Relaxed structures: Zr on CdS(10-10)

The contact is strained to fit the semiconductor's face, in one or more orientations, and the learned potential PET-MAD chose the terminations. DFT then relaxed each cell, with the semiconductor's middle held.

A periodic cell with two interfaces (Cd38S45Zr48), relaxed in r2SCAN:
131
Lattice="0 6.7775 0 -12.511 0 0 5.5862 1.5522 37.5864" pbc="T T T"
S -8.341 0.837 0.602
S -4.17 0.837 0.602
S 0 0.837 0.602
Cd -8.341 3.392 0.602
Cd -4.17 3.392 0.602
Cd 0 3.392 0.602
S -8.341 4.226 3.01
S -4.17 4.226 3.01
S 0 4.226 3.01
Cd -8.341 6.781 3.01
Cd -4.17 6.781 3.01
Cd 0 6.781 3.01
S -10.426 0.837 4.214
S -6.256 0.837 4.214
S -2.085 0.837 4.214
Cd -10.426 3.392 4.214
Cd -6.256 3.392 4.214
Cd -2.085 3.392 4.214
S -10.462 4.194 6.647
S -6.372 4.199 6.605
S -2.056 4.297 6.561
Cd -10.431 6.734 6.576
Cd -6.25 6.752 6.625
Cd -2.136 6.859 6.63
Cd -4.266 3.4 7.74
S -8.382 0.791 7.843
S 0.014 0.927 7.779
S -4.204 0.872 7.887
Cd -0.047 3.503 7.874
Cd -8.392 3.28 8.107
Cd -8.426 5.594 9.396
Cd -3.219 5.027 9.616
Cd -0.342 0.713 10.223
Cd -3.664 1.01 10.518
S -0.348 4.145 10.644
S -6.258 2.454 10.89
S -6.222 5.949 10.929
S -9.641 2.475 11.898
S -9.629 5.942 11.934
Zr -7.726 4.178 12.053
Zr -7.702 0.831 12.233
S -3.538 4.194 12.243
Zr -1.686 5.921 12.317
Zr -1.611 2.551 12.35
Zr 1.256 4.211 12.8
Zr 1.32 0.828 13.051
Zr -5.057 2.423 13.15
Zr -5.081 5.944 13.208
S -0.954 0.818 14.047
S -0.84 4.243 14.08
Zr -9.128 2.578 14.632
Zr -9.101 5.825 14.644
Zr -3.242 0.842 15.048
Zr -3.18 4.189 14.967
Zr -6.538 4.172 15.32
Zr -6.584 0.821 15.38
Zr 0.028 2.517 15.738
Zr -0.007 5.928 15.772
Zr 2.228 0.758 17.077
Zr 2.179 4.292 17.187
Zr -4.562 5.885 17.223
Zr -4.598 2.55 17.262
Zr -7.785 2.531 17.803
Zr -1.845 4.161 17.839
Zr -7.702 5.875 17.811
Zr -1.888 0.879 17.859
Zr 0.414 2.542 19.268
Zr 0.356 5.889 19.312
Zr -5.708 0.83 19.578
Zr -5.702 4.23 19.62
Zr -9.398 4.225 20.032
Zr -9.442 7.561 19.962
Zr -3.028 2.54 20.323
Zr -2.99 5.899 20.292
Zr -0.802 0.906 21.822
Zr -7.339 2.501 21.817
Zr -7.408 5.917 21.783
Zr -0.751 4.125 21.866
Zr 1.854 2.461 22.283
Zr 1.761 5.915 22.353
Zr -4.794 4.256 22.503
Zr -4.786 7.561 22.467
Zr -2.36 5.899 23.86
Zr -2.39 2.527 23.992
Zr -8.597 4.165 24.08
Zr -8.604 7.624 24.096
Zr 0.433 4.178 24.817
Zr 0.425 7.61 24.755
Zr -5.949 5.932 24.937
S 2.29 5.879 24.968
S -3.971 7.575 25.033
Zr -5.892 2.496 25.082
S -3.972 4.247 25.094
S -1.002 5.95 26.012
S -0.926 2.483 26.14
S -7.311 4.246 26.337
S -7.292 7.577 26.319
Cd 2.552 2.032 26.636
Cd 0.389 4.662 27.826
Cd -4.879 3.647 27.896
Cd 3.144 4.278 28.077
Cd 3.54 1.646 29.35
Cd -4.955 1.45 29.494
S -4.835 5.687 29.563
S -0.691 5.7 29.89
S 3.565 5.882 29.927
Cd -0.686 1.377 30.296
S -6.97 2.327 30.925
S -2.866 2.328 30.944
S 1.463 2.371 30.96
Cd -6.832 4.879 30.978
Cd -2.866 4.895 30.978
Cd 1.466 4.923 31.041
Cd -6.925 1.555 33.373
Cd -2.754 1.555 33.373
Cd 1.416 1.555 33.373
S -6.925 5.778 33.373
S -2.754 5.778 33.373
S 1.416 5.778 33.373
S -4.84 2.39 34.577
S -0.669 2.39 34.577
S 3.501 2.39 34.577
Cd -4.84 4.944 34.577
Cd -0.669 4.944 34.577
Cd 3.501 4.944 34.577
Cd -4.84 1.555 36.984
Cd -0.669 1.555 36.984
Cd 3.501 1.555 36.984
S -4.84 5.778 36.984
S -0.669 5.778 36.984
S 3.501 5.778 36.984

A periodic cell with two interfaces (Cd53S63Zr69), relaxed in r2SCAN:
185
Lattice="8.3407 0 0 0 13.555 0 1.2101 1.579 38.6016" pbc="T T T"
S 4.17 0.837 0.602
S 8.341 0.837 0.602
Cd 4.17 3.392 0.602
Cd 8.341 3.392 0.602
S 4.17 7.615 0.602
S 8.341 7.615 0.602
Cd 4.17 10.169 0.602
Cd 8.341 10.169 0.602
S 4.17 4.226 3.01
S 8.341 4.226 3.01
Cd 4.17 6.781 3.01
Cd 8.341 6.781 3.01
S 4.17 11.004 3.01
S 8.341 11.004 3.01
Cd 4.17 13.558 3.01
Cd 8.341 13.558 3.01
S 2.085 0.837 4.214
S 6.255 0.837 4.214
Cd 2.085 3.392 4.214
Cd 6.255 3.392 4.214
S 2.085 7.615 4.214
S 6.255 7.615 4.214
Cd 2.085 10.169 4.214
Cd 6.255 10.169 4.214
S 2.097 4.304 6.562
S 6.283 4.267 6.591
Cd 6.228 6.817 6.627
S 6.205 10.999 6.582
Cd 2.057 13.536 6.606
Cd 6.373 13.545 6.636
Cd 1.988 6.847 6.693
S 2.017 10.963 6.66
S 4.217 0.865 7.69
Cd 4.167 3.431 7.73
S 8.392 0.923 7.797
Cd 8.375 3.49 7.791
S 4.133 7.608 7.849
Cd 8.24 10.008 7.767
Cd 4.15 10.123 7.766
S 8.235 7.509 8.046
S 7.873 11.581 9.777
Cd 3.691 13.805 10.036
S 4.247 4.303 10.083
Cd 4.915 6.805 10.209
S 4.198 11.072 10.227
S 0.379 3.537 10.31
Cd 0.642 0.915 10.372
Cd 7.672 7.174 10.759
S 1.587 8.851 10.89
Zr 1.666 11.444 11.151
Cd 6.47 3.937 11.363
Zr 6.357 11.566 11.782
Zr 3.816 9.179 11.982
S 6.591 14.008 12.303
Cd 3.834 3.102 12.363
Cd 2.503 14.021 12.462
Cd 0.476 5.21 12.612
S 3.606 6.942 13.036
S 8.387 10.953 13.095
Zr 0.954 8.386 13.438
Zr 5.988 5.954 13.715
Cd 1.249 2.78 13.798
S 4.848 10.677 13.856
Zr 6.646 2.324 14.115
Zr 4.915 13.245 14.1
Zr 8.453 13.38 14.107
S 6.79 8.293 14.205
Zr 2.334 11.156 14.184
Zr 3.049 5.171 14.704
Zr 4.275 8.378 15.137
Zr 3.786 2.044 15.18
Zr 7.119 10.667 15.335
S 5.429 4.094 15.471
S 1.447 7.055 15.526
S 2.492 13.394 15.641
Zr 8.2 4.815 15.691
Zr 0.631 1.887 16.632
Zr 7.459 7.622 16.597
Zr 6.566 13.608 16.605
Zr 1.699 9.495 16.652
Zr 4.175 11.376 16.674
Zr 5.196 5.939 17.143
Zr 0.92 12.304 17.311
Zr 3.003 3.694 17.376
Zr 6.094 2.892 17.763
Zr 2.3 6.681 17.845
Zr 3.604 14.184 18.025
Zr 4.815 8.726 18.212
Zr 7.63 10.098 18.409
Zr 8.737 4.425 18.582
Zr 2.764 10.62 19.32
Zr 5.552 12.21 19.389
Zr 7.979 14.297 19.459
Zr 4.021 4.872 19.734
Zr 6.868 6.652 19.652
Zr 2.095 2.458 20.323
Zr 1.075 8.245 20.264
Zr 5.089 1.584 20.707
Zr 2.657 13.218 20.742
Zr 7.331 3.482 20.794
Zr 6.362 9.543 20.938
Zr 4.1 7.668 21.003
Zr 8.842 11.224 21.199
Zr 1.24 5.349 21.274
Zr 3.868 10.799 22.211
Zr 5.238 5.025 22.268
Zr 6.352 12.822 22.375
Zr 7.548 7.232 22.535
Zr 8.625 1.252 22.574
Zr 2.568 3.465 23.417
Zr 2.749 6.469 23.441
Zr 1.607 9.008 23.426
Zr 3.166 14.391 23.657
Zr 5.887 1.955 23.937
Zr 7.292 10.296 23.907
Zr 1.594 12.055 23.921
Zr 7.746 4.458 23.958
Zr 5.116 8.245 24.042
S 3.456 10.118 24.852
Zr 4.646 12.371 25.07
Zr 4.837 5.265 25.235
Zr 8.793 2.206 25.636
Zr 7.57 12.77 25.592
Zr 1.657 5.157 25.799
Zr 8.048 7.788 25.794
S 6.289 3.277 26.051
Zr 3.046 7.796 26.315
Zr 3.56 2.726 26.447
S 5.668 7.215 26.615
Zr 1.484 10.42 26.559
Zr 5.662 9.835 26.741
Zr 2.182 13.456 26.731
S 5.695 12.215 27.482
Zr 5.943 14.676 27.495
Zr 7.503 4.965 27.582
S 1.294 3.521 27.73
S 1.071 6.772 27.695
S 8.374 14.311 27.656
S 7.778 9.347 28.084
Cd 3.728 5.221 28.212
S 3.514 9.314 28.347
S 3.595 14.716 28.551
Cd 8.412 11.847 28.727
Cd 2.947 11.774 28.989
Cd 5.611 3.413 29.353
S 7.398 5.666 30.387
Cd 7.591 8.221 30.434
Cd 7.414 1.584 30.457
S 3.25 5.828 30.699
Cd 3.363 8.357 30.77
S 7.525 12.583 30.936
Cd 3.173 1.462 31.096
S 3.375 12.471 31.315
S 1.029 2.437 31.946
Cd 1.114 5.011 31.882
S 1.2 9.05 31.907
S 5.556 9.006 31.89
S 5.273 2.546 32.025
Cd 5.359 5.154 31.971
Cd 5.562 11.519 32.085
Cd 1.163 11.563 32.12
Cd 1.21 1.582 34.388
Cd 5.38 1.582 34.388
S 1.21 5.805 34.388
S 5.38 5.805 34.388
Cd 1.21 8.36 34.388
Cd 5.38 8.36 34.388
S 1.21 12.583 34.388
S 5.38 12.583 34.388
S 3.295 2.416 35.592
S 7.466 2.416 35.592
Cd 3.295 4.971 35.592
Cd 7.466 4.971 35.592
S 3.295 9.194 35.592
S 7.466 9.194 35.592
Cd 3.295 11.748 35.592
Cd 7.466 11.748 35.592
Cd 3.295 1.582 38
Cd 7.466 1.582 38
S 3.295 5.805 38
S 7.466 5.805 38
Cd 3.295 8.36 38
Cd 7.466 8.36 38
S 3.295 12.583 38
S 7.466 12.583 38

A periodic cell with two interfaces (Cd49S58Zr63), relaxed in r2SCAN:
170
Lattice="8.3407 6.7775 0 -8.3407 6.7775 0 -4.7346 -0.4397 35.7577" pbc="T T T"
S 0 0.837 0.602
Cd -4.17 3.392 0.602
Cd 0 3.392 0.602
S -4.17 7.615 0.602
S 0 7.615 0.602
S 4.17 7.615 0.602
Cd -4.17 10.169 0.602
Cd 0 10.169 0.602
S -4.17 4.226 3.01
S 0 4.226 3.01
S 4.17 4.226 3.01
Cd -8.341 6.781 3.01
Cd -4.17 6.781 3.01
Cd 0 6.781 3.01
Cd 4.17 6.781 3.01
S 0 11.004 3.01
Cd -2.085 3.392 4.214
Cd 2.085 3.392 4.214
S -6.256 7.615 4.214
S -2.085 7.615 4.214
S 2.085 7.615 4.214
S 6.255 7.615 4.214
Cd -2.085 10.169 4.214
Cd 2.085 10.169 4.214
Cd 2.053 6.66 6.526
S 2.152 4.144 6.631
S -2.046 4.191 6.644
Cd -2.075 6.745 6.627
Cd -6.536 6.821 6.627
Cd 6.231 6.769 6.633
S -2.19 11.012 6.617
S 2.044 11.057 6.636
S 0.035 7.952 7.253
S -4.308 7.586 7.681
Cd -4.218 3.383 7.751
Cd 0.059 3.404 7.908
S 4.064 7.536 7.995
S -0.164 0.878 8.062
Cd -0.067 10.537 8.098
Cd -4.212 10.191 8.179
Cd 1.054 8.026 9.566
S 0.931 5.081 9.864
Zr 3.32 5.968 9.928
S -3.564 4.547 9.977
Zr -4.129 6.973 10.091
S -1.784 7.677 10.118
Cd -2.164 11.065 10.091
Cd -1.874 0.302 10.315
Cd 0.805 10.49 11.055
Cd -4.514 9.752 11.211
Zr -1.492 5.441 11.373
S -0.706 2.952 11.491
S -6.132 6.37 11.707
Zr 2.534 8.201 12.16
Zr 1.261 4.376 12.422
Zr -1.853 8.681 12.442
Zr -4.3 4.645 12.47
S 3.504 5.837 12.495
Zr -8.149 7.7 12.586
S 0.347 6.964 12.685
Cd -1.261 11.633 12.687
S -3.642 2.304 12.83
S -2.989 6.648 13.382
Zr -5.244 7.948 13.676
Zr -1.605 3.128 13.979
Zr -6.821 5.007 14.042
Zr 5.405 6.968 13.955
Zr -4.037 10.753 14.076
Zr 0.513 8.948 14.46
Zr -0.822 5.883 14.62
Zr 2.252 6.404 14.892
Zr -4.837 2.619 15.211
Zr 1.127 3.476 15.323
Zr -2.544 8.353 15.412
Zr -4.001 5.529 15.516
Zr -8.195 7.376 15.554
Zr -1.226 11.374 15.564
Zr 4.636 5.478 16.854
Zr -4.924 9.24 16.893
Zr -2.453 1.565 16.999
Zr -1.448 4.386 17.12
Zr -0.079 7.425 17.11
Zr 1.113 10.441 17.129
Zr -6.051 6.432 17.481
Zr 1.644 4.981 17.934
Zr 2.857 7.857 17.941
Zr -3.042 6.996 18.22
Zr -1.932 9.842 18.2
Zr -4.447 3.89 18.277
Zr -7.827 8.918 18.288
Zr -8.993 5.983 18.387
Zr -4.398 10.786 19.637
Zr -1.899 2.956 19.804
Zr -0.66 5.87 19.812
Zr 5.156 6.919 19.758
Zr 0.451 8.905 19.816
Zr -5.425 7.961 19.96
Zr -6.761 4.984 20.771
Zr -3.711 5.434 20.784
Zr 2.267 6.513 20.814
Zr -1.435 11.335 20.964
Zr -4.946 2.475 21.211
Zr 1.008 3.452 21.263
Zr -8.507 7.473 21.386
Zr -2.476 8.322 21.353
Zr -4.303 10.762 22.616
Zr -2.167 3.403 22.733
Zr 0.55 9.292 22.745
Zr -0.502 6.091 22.832
S 1.869 5.193 22.92
Zr -2.791 0.383 22.953
Zr -5.551 7.716 23.009
S -3.199 6.286 23.084
S -1.805 10.308 23.315
Zr -5.236 4.446 23.563
Zr -8.316 5.42 23.713
Zr 2.675 7.298 23.997
Zr -8.493 8.394 24.356
Zr -2.366 8.146 24.551
S -0.633 4.095 24.706
S 0.134 7.623 24.868
S -4.625 9.306 24.907
S -6.457 6.493 25.105
Cd -3.68 2.357 25.221
Zr 1.879 4.156 25.215
Zr -3.144 11.42 25.347
S -9.963 6.626 25.369
Cd -6.744 3.112 25.624
Cd -3.106 5.081 25.837
S 3.24 6.075 26.139
Cd -2.62 7.204 27.505
S -2.684 3.198 27.682
Cd -6.677 6.377 27.782
S -6.9 10.432 27.823
S -2.652 10.499 27.802
S -6.832 3.824 28.024
Cd -10.958 6.359 28.111
Cd 1.557 6.182 28.255
Cd -0.658 2.901 29.131
Cd -4.688 3.028 29.137
S -8.772 7.106 29.103
S -4.682 7.205 29.119
S -0.56 7.189 29.119
Cd -4.793 9.75 29.121
Cd -0.554 9.75 29.162
S -4.706 0.442 29.25
S -8.905 3.786 31.544
S -4.735 3.786 31.544
S -0.564 3.786 31.544
Cd -8.905 6.341 31.544
Cd -4.735 6.341 31.544
Cd -0.564 6.341 31.544
Cd 3.606 6.341 31.544
S -4.735 10.564 31.544
Cd -6.82 2.952 32.748
Cd -2.649 2.952 32.748
S -10.99 7.175 32.748
S -6.82 7.175 32.748
S -2.649 7.175 32.748
S 1.521 7.175 32.748
Cd -6.82 9.73 32.748
Cd -2.649 9.73 32.748
S -6.82 3.786 35.156
S -2.649 3.786 35.156
Cd -10.99 6.341 35.156
Cd -6.82 6.341 35.156
Cd -2.649 6.341 35.156
Cd 1.521 6.341 35.156
S -6.82 10.564 35.156
S -2.649 10.564 35.156

A periodic cell with two interfaces (Cd50S59Zr63), relaxed in r2SCAN:
172
Lattice="4.1703 6.7775 0 -12.511 6.7775 0 2.6133 -5.4009 36.5573" pbc="T T T"
S 0 0.837 0.602
Cd -4.17 3.392 0.602
Cd 0 3.392 0.602
S -8.341 7.615 0.602
S -4.17 7.615 0.602
S 0 7.615 0.602
Cd -8.341 10.169 0.602
Cd -4.17 10.169 0.602
Cd 0 0.003 3.01
S -8.341 4.226 3.01
S -4.17 4.226 3.01
S 0 4.226 3.01
Cd -8.341 6.781 3.01
Cd -4.17 6.781 3.01
Cd 0 6.781 3.01
S -8.341 11.004 3.01
S -2.085 0.837 4.214
Cd -6.255 3.392 4.214
Cd -2.085 3.392 4.214
Cd 2.085 3.392 4.214
S -10.426 7.615 4.214
S -6.255 7.615 4.214
S -2.085 7.615 4.214
Cd -6.256 10.169 4.214
S -6.274 4.197 6.61
S -2.021 4.231 6.617
Cd -10.308 6.747 6.578
Cd -6.326 6.748 6.645
Cd -2.055 6.756 6.62
Cd 2.004 6.751 6.575
S -6.229 10.986 6.642
S 2.061 4.231 6.681
S 0.018 0.948 7.391
Cd -4.171 10.025 7.714
Cd -4.103 3.497 7.795
S -8.363 7.767 7.8
S -4.189 7.433 7.863
S -0.028 7.686 7.899
Cd 0.007 3.505 8.113
Cd -8.32 10.438 8.083
Cd -0.295 0.606 9.831
Cd 0.904 6.444 9.93
Cd -9.676 8.183 9.922
S -4.655 4.52 10.074
S -3.889 9.744 10.285
Zr -4.264 7.2 10.499
Cd -7.809 11.567 10.668
Cd -0.795 3.227 10.834
Cd 2.029 3.931 11.008
S -1.896 6.543 11.195
Zr -5.727 2.389 11.26
S -6.527 7.203 11.313
S -9.758 5.914 11.665
S -3.132 2.059 11.966
Zr -3.394 4.615 12.312
Zr -1.575 0.045 12.522
Zr 1.159 1.365 12.578
Zr -8.327 3.941 12.642
Zr -0.052 5.408 12.767
Zr -8.388 7.722 12.918
S -7.385 10.042 12.958
S -5.815 3.839 13.38
Zr -2.692 7.33 13.534
Zr -5.889 6.438 13.751
Zr -1.314 2.934 13.896
Zr 2.793 3.871 13.991
Zr -10.873 5.465 14.02
Zr -4.29 1.78 14.191
S -4.664 8.663 14.211
S -8.413 5.822 14.746
Zr -0.048 0.532 15.471
Zr -7.383 3.56 15.549
Zr 1.36 6.253 15.471
Zr -6.732 9.382 15.461
Zr -4.422 4.491 15.63
Zr -1.626 5.515 15.725
Zr 2.954 1.336 15.758
Zr 0.666 3.441 16.441
Zr -4.095 7.403 16.547
Zr -2.261 2.496 16.814
Zr -5.251 1.607 16.946
Zr 3.648 4.378 16.899
Zr -6.931 6.431 16.884
Zr -9.966 5.346 17.013
Zr -1.401 0.036 18.441
Zr 1.463 1.07 18.45
Zr -3.249 4.976 18.415
Zr -0.118 5.835 18.431
Zr -4.994 9.722 18.363
Zr -6.196 3.998 18.546
Zr -7.999 8.744 18.55
Zr -3.757 2.033 19.537
Zr -2.651 7.762 19.454
Zr -0.804 3.007 19.626
Zr 2.177 3.927 19.67
Zr -5.604 7.101 19.812
Zr 1.051 -1.99 19.9
Zr -8.536 5.915 19.91
Zr -7.904 3.277 21.094
Zr -0.006 0.506 21.199
Zr -4.62 4.633 21.19
Zr -2.932 -0.462 21.292
Zr 2.87 1.531 21.343
Zr -1.693 5.478 21.298
Zr -6.678 9.184 21.898
Zr -5.354 1.835 22.051
Zr -2.343 2.513 22.327
Zr 0.602 3.374 22.716
Zr 3.576 4.35 22.678
Zr -4.026 7.389 22.819
Zr 2.401 -1.317 22.893
Zr -6.912 5.557 23.007
S 1.224 0.93 23.491
S -8.593 3.453 23.534
Zr -0.713 6.235 23.974
S -6.374 7.807 24.038
Zr -1.249 0.457 24.095
Zr -3.895 4.424 24.19
Zr 3.618 1.335 24.273
S -4.025 1.835 24.399
Zr -6.627 2.412 24.842
Cd 1.23 -3.079 25.086
S -2.975 6.678 25.113
Cd 1.914 4.478 25.242
Cd -1.045 3.459 25.271
S -6.07 4.878 25.433
Zr 1.01 -0.294 25.916
Zr -8.445 4.983 26.124
S -1 1.144 26.565
S -8.504 2.549 26.632
S 3.255 0.674 26.661
Cd -3.063 4.459 27.015
S 0.602 -1.215 28.511
S 0.591 5.502 28.454
S -7.8 5.375 28.714
Cd -7.885 1.498 28.817
Cd -3.49 1.13 28.945
Cd 0.452 1.295 28.888
Cd 4.539 1.124 28.977
S -3.598 5.756 29.069
Cd -1.529 -1.901 29.837
Cd 2.541 -2.039 29.93
S -5.643 2.15 29.869
Cd -1.347 4.9 29.943
S -1.567 2.321 29.999
S 2.519 2.289 29.96
Cd -5.692 4.686 29.976
S -5.906 8.962 29.961
S -1.557 -1.175 32.344
S 2.613 -1.175 32.344
Cd -5.727 1.38 32.344
Cd -1.557 1.38 32.344
Cd 2.613 1.38 32.344
S -5.727 5.603 32.344
S -1.557 5.603 32.344
Cd -5.727 8.157 32.344
Cd 0.528 -2.009 33.548
S -7.813 2.214 33.548
S -3.642 2.214 33.548
S 0.528 2.214 33.548
S 4.698 2.214 33.548
Cd -7.813 4.768 33.548
Cd -3.642 4.768 33.548
Cd 0.528 4.768 33.548
S -3.642 -1.175 35.955
S 0.528 -1.175 35.955
S 4.698 -1.175 35.955
Cd -7.813 1.38 35.955
Cd -3.642 1.38 35.955
Cd 0.528 1.38 35.955
Cd 4.698 1.38 35.955
S -3.642 5.603 35.955
